Relaxed structures from a DFT study of interstitial H in amorphous In-Ga-Zn oxide (In:Ga:Zn = 3:1:2)

They can include metastable forms and reference structures, such as a clean host or a free molecule. Learned potentials proposed many of the starting structures, and made any amorphous part.

A periodic cell (Ga12HIn36O96Zn24, charge -1), relaxed in r2SCAN:
169
Lattice="12.9333 0 0 0 12.9333 0 0 0 12.9333" pbc="T T T"
O 4.839 8.479 0.017
O 7.135 6.714 0.239
O 8.039 4.132 0.316
O 7.073 10.612 0.254
Ga 1.075 4.899 0.464
O 7.642 0.739 0.613
Zn 3.328 2.494 0.675
In 6.122 4.783 0.796
O 10.592 12.745 0.792
O 10.306 2.998 0.957
O 4.306 5.62 0.989
In 8.862 11.602 0.991
O 12.237 5.112 1.07
O 0.232 0.533 1.241
Ga 0.071 11.644 1.169
O 1.781 6.523 1.317
Zn 8.525 7.727 1.289
Zn 11.197 6.765 1.397
In 1.254 8.616 1.409
Zn 5.953 9.29 1.361
O 9.63 9.654 1.425
O 2.003 3.694 1.508
O 12.079 8.538 1.466
O 1.732 10.903 1.867
In 3.631 11.803 1.995
O 3.093 0.959 2.123
O 5.611 12.601 2.087
In 10.865 1.351 2.195
In 8.931 4.243 2.305
O 9.534 6.372 2.351
Ga 7.245 0.969 2.499
O 7.175 8.4 2.623
Ga 11.04 9.679 2.589
In 3.129 5.319 2.682
O 12.261 10.991 2.747
O 8.747 2.113 2.808
O 4.761 10.078 2.785
O 6.873 4.859 2.878
O 8.051 12.125 2.906
In 1.193 1.286 3.01
O 12.476 2.47 3.091
In 12.472 4.503 3.302
Zn 4.141 1.869 3.543
O 6.042 1.924 3.525
O 1.604 8.648 3.473
O 12.101 6.612 3.673
O 4.256 6.833 3.664
O 10.421 4.28 3.822
In 6.394 6.771 3.801
In 6.213 11.335 3.752
O 4.077 3.857 3.93
O 10.662 0.293 3.975
O 1.441 5.2 4.075
Zn 8.394 8.884 4.102
O 10.081 9.86 4.134
In 3.672 8.765 4.219
In 0.985 10.684 4.155
In 10.197 6.287 4.499
O 0.621 12.739 4.57
O 2.426 1.822 4.673
Zn 9.274 2.224 4.69
In 6.179 3.655 4.731
In 9.177 11.922 4.739
O 3.039 10.686 4.822
O 8.277 7.081 4.889
In 0.73 7.253 4.924
O 7.559 10.362 5.102
O 8.08 0.648 5.315
In 2.4 3.805 5.395
O 5.481 8.343 5.394
O 5.356 12.363 5.365
O 6.119 5.592 5.63
H 10.711 7.932 5.597
O 8.163 3.689 5.653
In 11.764 0.48 5.767
O 0.143 9.616 5.773
Zn 11.123 9.645 5.789
Zn 1.819 0.502 5.985
O 2.546 7.593 5.963
O 10.673 2.201 6.069
Ga 4.067 11.37 6.193
In 4.402 6.613 6.273
O 10.583 11.661 6.34
O 0.521 3.712 6.411
O 5.54 2.632 6.538
In 6.533 0.815 6.634
In 8.006 5.657 6.642
O 10.27 5.665 6.616
O 3.527 4.778 6.794
In 6.755 9.231 6.794
O 12.838 6.769 6.866
O 2.827 12.29 7.136
O 0.266 0.722 7.343
In 9.266 2.798 7.412
In 12.072 4.809 7.442
O 2.984 2.19 7.455
Zn 10.878 7.419 7.468
O 4.892 10.299 7.497
O 7.657 7.52 7.692
Zn 0.129 9.852 7.746
Zn 1.03 2.477 7.78
Ga 4.444 3.455 7.812
Zn 1.607 7.132 7.783
O 10.98 9.328 7.782
O 8.01 1.322 8.091
O 7.755 10.614 8.075
O 4.468 7.533 8.203
In 9.867 11.022 8.246
O 5.335 0.122 8.32
Ga 3.575 0.637 8.278
O 8.409 4.458 8.405
O 10.985 3.37 8.742
O 5.425 4.835 8.671
O 1.588 8.85 8.759
In 3.602 9.331 8.918
O 2.388 5.884 9.07
Zn 0.448 12.773 9.136
O 10.043 6.869 9.25
In 6.084 11.297 9.192
Ga 4.21 6.062 9.29
O 12.773 10.994 9.27
Ga 8.292 7.394 9.41
O 12.473 5.673 9.454
O 2.312 0.491 9.617
O 0.959 3.246 9.57
Zn 9.947 4.839 9.568
O 9.969 12.504 9.576
O 4.212 2.75 9.743
Zn 6.976 4.327 9.719
In 8.298 0.885 10.049
Ga 1.121 5.049 10.086
Zn 11.997 2.552 10.193
O 5.138 9.748 10.305
Zn 2.442 2.384 10.397
O 7.522 6.072 10.513
O 7.798 8.709 10.594
O 2.628 10.73 10.584
O 7.102 2.646 10.733
Zn 11.403 6.78 10.699
O 12.568 0.746 10.793
In 0.758 9.77 10.774
O 7.197 12.128 10.781
O 4.539 6.573 10.998
Ga 5.341 2.358 11.18
O 12.21 8.399 11.185
Zn 7.983 10.421 11.321
O 4.962 0.572 11.388
O 9.764 1.583 11.362
In 3.059 12.629 11.414
O 10.386 5.019 11.476
In 6.219 7.691 11.527
In 10.893 12.629 11.515
O 1.767 5.372 11.776
O 9.739 10.883 11.922
O 12.721 3.265 12.023
Zn 3.807 9.798 11.96
O 2.345 1.548 12.176
Zn 8.683 5.843 12.186
O 2.078 8.697 12.417
Zn 0.429 1.498 12.507
In 10.929 9.276 12.541
O 12.573 10.921 12.466
In 3.248 6.849 12.609
Zn 8.607 2.325 12.726
Ga 11.252 4.013 12.75
O 9.983 7.377 12.752
In 6.041 12.447 12.806
O 5.032 3.067 12.874
O 4.041 11.508 12.911

A periodic cell (Ga12HIn36O96Zn24, charge -1), relaxed in HSE06:
169
Lattice="12.9333 0 0 0 12.9333 0 0 0 12.9333" pbc="T T T"
O 4.879 8.487 0.003
O 7.144 6.677 0.238
O 8.031 4.116 0.335
O 7.094 10.635 0.266
Ga 1.098 4.931 0.483
O 7.618 0.748 0.625
Zn 3.312 2.481 0.659
In 6.122 4.765 0.809
O 10.55 12.796 0.765
O 10.307 3.008 0.958
O 4.322 5.629 0.986
In 8.872 11.606 1.001
O 12.253 5.112 1.061
O 0.249 0.502 1.241
Ga 0.131 11.617 1.191
O 1.805 6.526 1.336
Zn 8.53 7.699 1.291
Zn 11.195 6.762 1.379
In 1.256 8.602 1.436
Zn 5.961 9.301 1.374
O 9.667 9.686 1.428
O 2.028 3.715 1.493
O 12.09 8.521 1.499
O 1.774 10.896 1.906
In 3.652 11.807 1.995
O 3.087 0.952 2.141
O 5.614 12.605 2.104
In 10.852 1.358 2.197
In 8.932 4.235 2.311
O 9.55 6.352 2.348
Ga 7.24 0.973 2.505
O 7.189 8.379 2.617
Ga 11.061 9.687 2.599
In 3.153 5.317 2.68
O 8.749 2.112 2.81
O 4.782 10.09 2.806
O 12.303 10.971 2.759
O 6.877 4.86 2.881
O 8.05 12.126 2.903
In 1.185 1.26 3.016
O 12.488 2.467 3.044
In 12.469 4.488 3.289
Zn 4.133 1.883 3.544
O 6.041 1.943 3.519
O 1.608 8.637 3.492
O 4.276 6.844 3.635
O 12.115 6.575 3.7
O 10.429 4.277 3.81
In 6.402 6.764 3.801
In 6.219 11.354 3.766
O 4.08 3.866 3.935
O 10.668 0.288 3.968
O 1.446 5.178 4.055
Zn 8.402 8.878 4.099
O 10.087 9.865 4.133
In 3.685 8.754 4.222
In 1.009 10.679 4.178
In 10.209 6.27 4.494
O 0.623 12.737 4.575
O 2.4 1.844 4.668
Zn 9.242 2.198 4.703
In 6.177 3.658 4.736
In 9.178 11.922 4.723
O 3.049 10.654 4.843
O 8.292 7.061 4.875
In 0.756 7.205 4.912
O 7.556 10.352 5.09
O 8.053 0.619 5.304
In 2.394 3.813 5.388
O 5.483 8.323 5.4
O 5.358 12.362 5.371
O 6.127 5.592 5.629
H 10.707 7.932 5.577
O 8.158 3.689 5.657
In 11.755 0.47 5.768
O 0.147 9.671 5.794
Zn 11.139 9.667 5.786
O 2.56 7.556 5.943
Zn 1.812 0.518 5.989
O 10.645 2.165 6.075
Ga 4.071 11.37 6.194
In 4.416 6.602 6.282
O 10.557 11.681 6.334
O 0.526 3.744 6.425
O 5.537 2.631 6.535
In 6.531 0.825 6.633
In 8.018 5.663 6.628
O 10.28 5.667 6.609
O 3.534 4.77 6.776
In 6.751 9.23 6.781
O 12.849 6.785 6.857
O 2.84 12.307 7.122
O 0.255 0.732 7.339
In 9.274 2.817 7.415
In 12.081 4.841 7.445
Zn 10.868 7.442 7.448
O 2.979 2.187 7.454
O 4.89 10.287 7.481
O 7.653 7.522 7.681
Zn 1.026 2.489 7.775
Ga 4.433 3.45 7.806
Zn 1.619 7.146 7.779
O 10.96 9.355 7.776
Zn 0.133 9.864 7.762
O 8.009 1.349 8.076
O 7.739 10.605 8.059
O 4.449 7.523 8.199
In 9.834 11.031 8.22
O 5.336 0.111 8.307
Ga 3.58 0.641 8.278
O 8.414 4.478 8.39
O 10.988 3.394 8.727
O 5.388 4.823 8.691
O 1.611 8.863 8.757
In 3.607 9.328 8.903
O 2.378 5.875 9.065
Zn 0.445 12.771 9.14
O 10.032 6.895 9.245
In 6.083 11.294 9.177
Ga 4.192 6.064 9.297
O 12.787 10.99 9.29
Ga 8.275 7.404 9.404
O 12.471 5.677 9.452
O 2.322 0.469 9.616
O 0.961 3.252 9.573
Zn 9.955 4.863 9.561
O 9.915 12.487 9.564
O 4.203 2.714 9.732
Zn 6.972 4.331 9.693
In 8.252 0.886 10.027
Ga 1.116 5.053 10.091
Zn 11.999 2.562 10.184
O 5.087 9.81 10.275
Zn 2.432 2.36 10.389
O 7.529 6.072 10.506
O 7.735 8.716 10.575
O 2.591 10.738 10.647
O 7.073 2.647 10.7
Zn 11.406 6.811 10.675
O 12.524 0.729 10.787
In 0.749 9.789 10.803
O 7.185 12.12 10.765
O 4.525 6.602 10.993
Ga 5.329 2.358 11.176
O 12.221 8.408 11.207
O 9.706 1.577 11.336
Zn 7.99 10.419 11.332
O 4.965 0.575 11.414
In 3.077 12.623 11.417
O 10.391 5.028 11.481
In 6.233 7.646 11.549
In 10.826 12.662 11.494
O 1.749 5.394 11.781
O 9.755 10.881 11.921
O 12.688 3.23 12.006
Zn 3.812 9.802 11.971
O 2.331 1.52 12.168
Zn 8.687 5.822 12.186
Zn 0.41 1.469 12.498
O 2.102 8.683 12.47
O 12.604 10.863 12.524
In 3.262 6.859 12.623
In 10.949 9.289 12.564
Zn 8.609 2.312 12.744
Ga 11.259 4.016 12.751
O 9.977 7.403 12.76
In 6.05 12.448 12.814
O 5.015 3.084 12.858
O 4.062 11.516 12.923

A periodic cell (Ga12HIn36O96Zn24, charge -1), relaxed in r2SCAN:
169
Lattice="12.9333 0 0 0 12.9333 0 0 0 12.9333" pbc="T T T"
O 4.843 8.476 0.007
O 7.157 6.725 0.228
O 8.035 4.122 0.283
O 7.143 10.601 0.35
Ga 1.078 4.882 0.436
O 7.637 0.776 0.636
Zn 3.332 2.503 0.647
In 6.127 4.79 0.774
O 10.304 2.977 0.939
O 10.688 12.678 0.855
O 4.342 5.678 1.018
O 12.244 5.062 1.073
In 8.989 11.46 1.149
Ga 12.685 11.75 1.221
O 0.194 0.607 1.252
O 1.789 6.497 1.253
Zn 8.558 7.748 1.303
In 1.331 8.644 1.346
Zn 11.232 6.719 1.39
Zn 5.951 9.271 1.352
O 2.007 3.686 1.494
O 12.187 8.455 1.504
O 9.769 9.564 1.714
O 1.637 10.993 1.896
In 3.589 11.817 1.974
O 3.097 0.986 2.094
O 5.592 12.617 2.101
In 10.851 1.362 2.213
In 8.918 4.238 2.267
O 9.529 6.324 2.293
Ga 7.251 1.01 2.492
O 7.139 8.355 2.611
In 3.124 5.335 2.671
O 8.766 2.127 2.824
O 4.776 10.104 2.76
O 12.084 11.005 2.776
O 6.87 4.827 2.865
Ga 11.299 9.353 2.947
O 8.059 12.172 2.938
In 1.202 1.311 2.992
O 12.447 2.448 3.185
In 12.438 4.469 3.343
O 1.873 8.563 3.309
Zn 4.137 1.897 3.511
O 6.038 1.948 3.512
O 12.064 6.525 3.642
In 6.205 11.353 3.731
In 6.389 6.715 3.794
O 4.263 6.779 3.767
O 4.074 3.865 3.928
O 10.354 4.272 3.856
O 10.645 0.29 3.988
O 1.443 5.201 4.048
Zn 8.347 8.888 4.04
In 1.015 10.715 4.01
In 3.747 8.802 4.183
In 10.139 6.382 4.414
O 10.213 8.825 4.365
O 0.626 12.751 4.543
O 12.665 9.194 4.597
O 2.425 1.825 4.663
Zn 9.363 2.459 4.674
In 6.182 3.648 4.756
In 0.76 7.279 4.766
O 3.027 10.709 4.821
In 9.064 12.129 4.828
O 8.214 7.03 4.894
O 7.652 10.41 5.047
O 8.045 0.855 5.365
In 2.399 3.807 5.383
O 5.515 8.387 5.362
O 5.412 12.327 5.402
In 11.794 0.499 5.731
O 8.166 3.74 5.705
O 6.089 5.579 5.664
Zn 11.3 9.792 5.791
O 2.503 7.667 5.94
Zn 1.82 0.483 5.978
O 10.682 2.206 6.1
In 4.351 6.632 6.198
Ga 4.057 11.387 6.199
O 10.539 11.631 6.268
O 0.489 3.739 6.365
H 0.408 10.713 6.468
O 5.528 2.644 6.56
In 8.008 5.705 6.638
O 10.288 5.9 6.555
In 6.504 0.824 6.696
O 3.492 4.809 6.794
O 12.819 6.854 6.793
In 6.757 9.255 6.765
O 2.88 12.365 7.15
O 0.25 0.732 7.35
O 2.948 2.227 7.43
In 9.239 2.778 7.432
In 12.054 4.876 7.364
O 4.883 10.306 7.497
Zn 11.002 7.443 7.639
Zn 0.993 2.502 7.744
Zn 1.567 7.236 7.724
O 7.658 7.563 7.695
O 11.037 9.342 7.671
Ga 4.41 3.479 7.799
Zn 0.214 10.136 7.904
O 7.733 10.644 8.024
O 8.028 1.284 8.128
O 4.45 7.551 8.143
In 9.832 10.977 8.197
Ga 3.592 0.718 8.321
O 5.342 0.125 8.375
O 8.44 4.5 8.4
O 10.995 3.413 8.702
O 5.368 4.813 8.728
O 1.546 8.918 8.79
In 3.58 9.337 8.9
O 2.338 5.987 9.039
Ga 4.171 6.101 9.245
In 6.074 11.269 9.209
Zn 0.443 12.802 9.163
O 10.039 6.93 9.312
O 12.419 5.735 9.421
Ga 8.275 7.423 9.414
O 0.961 3.302 9.529
O 12.671 11.064 9.505
O 2.291 0.507 9.625
Zn 9.986 4.88 9.559
O 9.897 12.374 9.609
O 4.201 2.619 9.685
Zn 6.982 4.344 9.703
Ga 1.085 5.115 10.038
In 8.27 0.828 10.085
Zn 12.019 2.591 10.154
O 5.121 9.714 10.289
Zn 2.405 2.409 10.393
O 7.515 6.089 10.504
O 7.767 8.747 10.578
O 2.631 10.763 10.582
O 7.101 2.646 10.701
O 12.527 0.785 10.784
Zn 11.37 6.812 10.796
O 7.176 12.07 10.819
In 0.77 9.782 10.863
O 4.524 6.596 10.958
Ga 5.344 2.348 11.153
O 12.239 8.393 11.287
O 9.742 1.476 11.391
Zn 8.022 10.406 11.403
In 3.081 12.646 11.419
O 4.987 0.576 11.454
O 10.381 5.02 11.483
In 6.213 7.689 11.518
In 10.918 12.536 11.481
O 1.767 5.348 11.733
Zn 3.835 9.804 11.931
O 12.721 3.278 11.989
O 9.753 10.83 12.07
O 2.333 1.559 12.162
Zn 8.682 5.851 12.183
O 2.117 8.704 12.364
Zn 0.413 1.502 12.489
O 12.544 10.944 12.502
In 3.251 6.821 12.578
Zn 8.601 2.307 12.712
Ga 11.254 3.999 12.743
In 11.005 9.269 12.717
O 4.999 3.135 12.806
O 10.011 7.387 12.758
O 4.061 11.494 12.914
In 6.086 12.427 12.857

A periodic cell (Ga12HIn36O96Zn24, charge -1), relaxed in HSE06:
169
Lattice="12.9333 0 0 0 12.9333 0 0 0 12.9333" pbc="T T T"
O 4.883 8.482 0
O 7.164 6.703 0.224
O 8.03 4.125 0.295
Ga 1.081 4.843 0.42
O 7.168 10.633 0.355
O 7.54 0.869 0.636
Zn 3.326 2.478 0.634
In 6.128 4.773 0.781
O 10.523 12.786 0.778
O 10.301 2.985 0.944
O 4.356 5.679 1.013
O 12.253 5.066 1.069
O 1.807 6.448 1.248
In 9.008 11.434 1.162
Ga 12.927 11.662 1.248
O 0.168 0.558 1.262
Zn 8.564 7.726 1.299
Zn 11.219 6.713 1.363
In 1.325 8.53 1.359
Zn 5.963 9.291 1.362
O 2.028 3.679 1.479
O 12.196 8.428 1.522
O 9.804 9.569 1.712
O 1.712 11.028 1.963
In 3.64 11.84 1.981
O 3.086 0.983 2.118
O 5.607 12.623 2.123
In 10.845 1.343 2.201
In 8.918 4.229 2.27
O 9.54 6.307 2.289
Ga 7.24 1.032 2.494
O 7.156 8.346 2.604
In 3.137 5.324 2.664
O 12.132 10.997 2.748
O 8.767 2.132 2.829
O 4.799 10.121 2.787
O 6.875 4.833 2.863
Ga 11.325 9.362 2.949
O 8.063 12.18 2.924
In 1.186 1.291 3
O 12.452 2.455 3.12
In 12.433 4.468 3.323
O 1.884 8.552 3.302
Zn 4.118 1.919 3.526
O 6.025 1.973 3.512
O 12.071 6.509 3.678
O 4.283 6.784 3.743
In 6.222 11.374 3.748
O 10.36 4.275 3.847
In 6.402 6.714 3.788
O 4.066 3.879 3.935
O 10.662 0.279 3.981
O 1.437 5.193 4.025
Zn 8.363 8.887 4.038
In 1.037 10.712 4.049
In 3.761 8.793 4.172
In 10.147 6.367 4.407
O 10.231 8.846 4.358
O 12.685 9.199 4.601
O 0.63 12.747 4.559
O 2.386 1.855 4.662
Zn 9.348 2.453 4.678
In 6.179 3.655 4.76
In 0.76 7.277 4.773
In 9.067 12.145 4.809
O 8.233 7.02 4.88
O 3.025 10.66 4.86
O 7.661 10.412 5.037
O 8.009 0.833 5.341
In 2.374 3.83 5.372
O 5.519 8.377 5.363
O 5.406 12.322 5.404
In 11.785 0.482 5.742
O 8.163 3.744 5.71
O 6.102 5.584 5.656
Zn 11.308 9.809 5.792
O 2.508 7.628 5.918
Zn 1.815 0.51 5.996
O 10.652 2.162 6.104
In 4.36 6.622 6.184
Ga 4.059 11.382 6.207
O 10.517 11.648 6.264
O 0.486 3.778 6.391
H 0.349 10.735 6.47
O 5.519 2.642 6.552
In 8.019 5.714 6.626
O 10.296 5.912 6.553
In 6.496 0.834 6.688
O 3.499 4.802 6.767
O 12.817 6.88 6.806
In 6.759 9.258 6.752
O 2.893 12.38 7.142
O 0.233 0.741 7.356
O 2.934 2.221 7.431
In 9.246 2.799 7.433
In 12.059 4.915 7.376
O 4.891 10.295 7.487
Zn 10.982 7.468 7.638
Zn 0.98 2.515 7.745
Zn 1.585 7.239 7.717
O 7.658 7.568 7.686
O 11.002 9.366 7.665
Ga 4.39 3.47 7.782
Zn 0.234 10.13 7.923
O 7.729 10.635 8.017
O 8.03 1.304 8.102
O 4.433 7.531 8.126
In 9.814 10.999 8.186
Ga 3.594 0.724 8.334
O 5.344 0.114 8.359
O 8.441 4.517 8.387
O 10.995 3.437 8.689
O 5.323 4.785 8.75
O 1.59 8.926 8.776
In 3.605 9.322 8.888
O 2.331 5.962 9.026
Ga 4.155 6.098 9.241
In 6.083 11.273 9.196
Zn 0.423 12.805 9.185
O 10.028 6.95 9.318
O 12.417 5.736 9.429
Ga 8.26 7.435 9.411
O 0.947 3.293 9.546
O 12.7 11.05 9.518
O 2.292 0.476 9.63
Zn 9.988 4.898 9.555
O 9.86 12.37 9.615
O 4.179 2.573 9.672
Zn 6.973 4.35 9.674
Ga 1.081 5.108 10.036
In 8.229 0.847 10.056
Zn 12.004 2.601 10.163
O 5.09 9.77 10.265
Zn 2.387 2.374 10.394
O 7.515 6.092 10.494
O 7.725 8.754 10.572
O 7.063 2.647 10.658
O 2.607 10.755 10.655
O 12.473 0.778 10.801
Zn 11.366 6.835 10.792
O 7.178 12.077 10.804
O 4.511 6.642 10.938
In 0.771 9.792 10.896
Ga 5.326 2.342 11.142
O 9.695 1.534 11.333
O 12.266 8.39 11.311
Zn 8.041 10.415 11.402
In 3.1 12.63 11.421
O 4.985 0.571 11.465
O 10.389 5.02 11.487
In 6.226 7.66 11.536
In 10.823 12.608 11.509
O 1.765 5.342 11.727
O 12.723 3.268 12.02
Zn 3.844 9.802 11.952
O 9.788 10.814 12.06
O 2.315 1.515 12.165
Zn 8.683 5.833 12.179
O 2.139 8.669 12.414
Zn 0.394 1.471 12.498
In 3.264 6.799 12.573
O 12.611 10.881 12.567
Zn 8.603 2.305 12.726
In 11.037 9.279 12.732
O 4.976 3.154 12.778
Ga 11.253 4 12.753
O 10.017 7.405 12.752
O 4.091 11.503 12.931
In 6.101 12.442 12.859

A periodic cell (Ga12HIn36O96Zn24, charge -1), relaxed in r2SCAN:
169
Lattice="12.9333 0 0 0 12.9333 0 0 0 12.9333" pbc="T T T"
O 4.015 11.488 0.026
O 4.814 8.424 0.116
O 7.399 6.937 0.176
O 7.077 10.599 0.274
O 7.839 4.009 0.383
Ga 1.118 4.775 0.442
Zn 3.247 2.381 0.673
O 7.768 0.642 0.818
O 10.286 3.014 0.989
O 12.282 5.053 1.05
O 4.382 5.376 1.005
Zn 11.289 6.743 1.143
O 10.7 12.634 1.051
In 5.938 4.094 1.191
In 8.896 11.47 1.159
O 0.197 0.6 1.287
O 1.854 6.463 1.258
Ga 12.705 11.737 1.29
Zn 8.518 7.852 1.37
O 12.226 8.496 1.35
In 1.374 8.628 1.361
Zn 5.931 9.342 1.406
O 9.74 9.44 1.415
O 1.964 3.578 1.575
O 1.62 10.983 1.938
In 3.614 11.822 2.035
O 3.062 0.937 2.14
O 5.665 12.632 2.098
In 8.931 4.355 2.212
O 9.636 6.414 2.164
In 10.75 1.405 2.283
Ga 7.154 1.167 2.567
Ga 11.131 9.365 2.622
In 3.132 5.391 2.69
O 7.144 8.504 2.697
O 5.868 2.499 2.801
O 8.714 2.291 2.898
O 4.739 10.16 2.852
O 12.086 10.894 2.87
In 1.15 1.375 3.003
O 6.965 4.983 2.98
O 12.374 2.503 3.225
O 8.417 11.227 3.171
In 12.467 4.569 3.259
Zn 4.064 2.035 3.434
O 1.676 8.602 3.404
O 4.292 6.881 3.638
O 12.114 6.65 3.692
O 10.389 4.417 3.837
In 6.295 11.403 3.789
In 6.426 6.884 3.858
O 4.069 3.967 3.986
O 1.44 5.236 4.038
Zn 8.37 9.227 4.086
In 0.973 10.708 4.069
O 10.407 0.601 4.216
In 3.679 8.795 4.224
O 10.354 8.88 4.209
O 7.212 0.446 4.298
In 10.141 6.548 4.321
O 2.435 1.873 4.625
O 0.565 12.792 4.563
Zn 9.54 2.762 4.652
In 6.195 3.754 4.681
O 8.27 7.187 4.913
In 0.745 7.273 4.927
O 2.875 10.567 4.985
In 8.936 12.265 5.067
O 5.068 12.266 5.302
In 2.387 3.852 5.375
O 5.438 8.382 5.44
O 7.545 10.438 5.412
O 0.164 9.469 5.591
O 8.091 3.569 5.732
O 6.152 5.627 5.68
Zn 11.163 9.823 5.681
In 11.774 0.631 5.781
Zn 1.817 0.579 5.966
O 2.53 7.55 6.008
O 0.486 3.594 6.234
In 6.276 0.71 6.328
O 10.663 2.468 6.251
In 4.41 6.63 6.273
Ga 3.898 11.307 6.303
O 10.72 11.666 6.308
O 5.489 2.617 6.392
O 10.26 5.869 6.421
In 8.073 5.704 6.64
O 8.237 0.314 6.849
O 3.511 4.807 6.801
In 11.651 4.354 6.886
O 12.86 6.557 6.854
In 6.651 9.234 6.927
O 2.748 12.385 7.19
O 0.235 0.862 7.339
O 2.948 2.236 7.387
O 11.161 9.145 7.529
Zn 0.424 9.67 7.495
In 8.946 2.458 7.553
O 4.797 10.327 7.608
Ga 4.43 3.445 7.742
Zn 11.188 7.214 7.701
O 7.643 7.556 7.72
H 7.844 11.473 7.705
Zn 1.033 2.625 7.793
Zn 1.597 6.945 7.778
O 5.322 0.205 8.234
O 4.578 7.5 8.216
Ga 3.56 0.742 8.329
O 7.555 10.716 8.259
O 8.49 4.457 8.356
In 10.778 10.951 8.415
O 11.129 3.438 8.748
O 5.397 4.707 8.741
O 1.645 8.761 8.736
O 12.885 11.023 8.874
In 3.669 9.228 9.004
O 2.447 5.877 9.133
Zn 0.492 12.852 9.078
Ga 4.278 6.037 9.314
O 10.053 6.839 9.261
Ga 8.31 7.398 9.42
In 5.914 11.535 9.428
O 2.289 0.49 9.649
O 4.204 2.502 9.639
O 1.033 3.316 9.584
Zn 10.098 4.847 9.579
O 10.113 12.333 9.647
Zn 7.064 4.316 9.709
O 12.497 5.853 9.842
In 8.511 0.924 9.863
Zn 12.115 2.589 10.151
Ga 1.139 5.109 10.168
Zn 2.439 2.39 10.447
O 5.132 9.817 10.421
O 7.458 6.098 10.478
O 7.837 8.772 10.551
In 0.785 9.756 10.616
O 2.601 10.701 10.565
O 7.099 2.6 10.695
O 11.891 8.938 10.667
O 12.567 0.746 10.765
Zn 11.393 7.026 10.777
O 7.356 12.248 10.797
O 4.569 6.724 10.966
Ga 5.37 2.145 11.053
O 5.008 0.302 11.204
Zn 8.073 10.499 11.232
In 3.018 12.568 11.44
O 9.749 1.435 11.487
O 10.056 4.693 11.532
In 6.284 7.773 11.576
In 10.922 12.616 11.64
O 1.989 5.154 11.816
O 12.747 3.259 12.042
Zn 3.783 9.751 12.029
O 9.702 10.95 12.11
O 2.306 1.474 12.168
Zn 8.537 5.711 12.175
O 2.06 8.622 12.327
O 10.432 7.319 12.421
Zn 0.391 1.451 12.503
In 11.01 9.361 12.51
O 12.522 11.038 12.508
In 3.367 6.721 12.64
Zn 8.58 2.288 12.726
Ga 11.224 3.964 12.71
O 4.972 2.681 12.804
In 6.106 12.45 12.861
